Relaxed crystal structures

CaCu5Ga7 (Imm2), relaxed in r2SCAN:
{"group": "Imm2", "cell": {"a": 5.154, "b": 8.722, "c": 8.576}, "sites": [["Ca", "2a", 0, 0, 0], ["Cu", "2b", 0, 0.5, 0.2704], ["Cu", "8e", 0.2476, 0.2512, 0.7494], ["Ga", "2a", 0, 0, 0.3519], ["Ga", "2a", 0, 0, 0.6552], ["Ga", "2b", 0, 0.5, 0.7324], ["Ga", "4d", 0, 0.294, 0.4928], ["Ga", "4d", 0, 0.3461, 0.0103]]}

Ca2Cu3Si5 (Ibam), relaxed in r2SCAN:
{"group": "Ibam", "cell": {"a": 10.183, "b": 11.236, "c": 5.639}, "sites": [["Ca", "8j", 0.2471, 0.3756, 0], ["Cu", "4a", 0, 0, 0.25], ["Cu", "8j", 0.1297, 0.6291, 0], ["Si", "4b", 0.5, 0, 0.25], ["Si", "8g", 0, 0.2446, 0.25], ["Si", "8j", 0.1396, 0.1207, 0]]}

Ca2Ni5Cu12 (R-3m), relaxed in r2SCAN:
{"group": "R-3m", "cell": {"a": 8.379, "c": 12.245}, "sites": [["Ca", "6c", 0, 0, 0.338], ["Ni", "6c", 0, 0, 0.0964], ["Ni", "9d", 0.5, 0, 0.5], ["Cu", "18f", 0.2912, 0, 0], ["Cu", "18h", 0.1634, 0.8366, 0.1787]]}

CaNi4Cu8 (I4/mmm), relaxed in r2SCAN:
{"group": "I4/mmm", "cell": {"a": 8.289, "c": 4.72}, "sites": [["Ca", "2a", 0, 0, 0], ["Ni", "8f", 0.25, 0.25, 0.25], ["Cu", "8i", 0.3521, 0, 0], ["Cu", "8j", 0.2722, 0.5, 0]]}

Ca2Cu3Si5 (P-4m2), relaxed in r2SCAN:
{"group": "P-4m2", "cell": {"a": 4.074, "c": 9.879}, "sites": [["Ca", "2g", 0, 0.5, 0.242], ["Cu", "1a", 0, 0, 0], ["Cu", "1b", 0.5, 0.5, 0], ["Cu", "1c", 0.5, 0.5, 0.5], ["Si", "1d", 0, 0, 0.5], ["Si", "2g", 0, 0.5, 0.6351], ["Si", "2g", 0, 0.5, 0.874]]}

Ca2Cu3Si5 (Pm), relaxed in r2SCAN:
{"group": "Pm", "cell": {"a": 4.084, "b": 4.067, "c": 9.871, "beta": 91.31}, "sites": [["Ca", "1b", 0, 0.5, 0.242], ["Ca", "1a", 0.4705, 0, 0.7634], ["Cu", "1a", -0.0167, 0, 0.0034], ["Cu", "1b", 0.494, 0.5, 0.0023], ["Cu", "1b", 0.4316, 0.5, 0.5024], ["Si", "1a", 0.0361, 0, 0.5022], ["Si", "1b", 0.9431, 0.5, 0.6364], ["Si", "1a", 0.5278, 0, 0.3689], ["Si", "1b", -0.0134, 0.5, 0.8764], ["Si", "1a", 0.4914, 0, 0.1293]]}
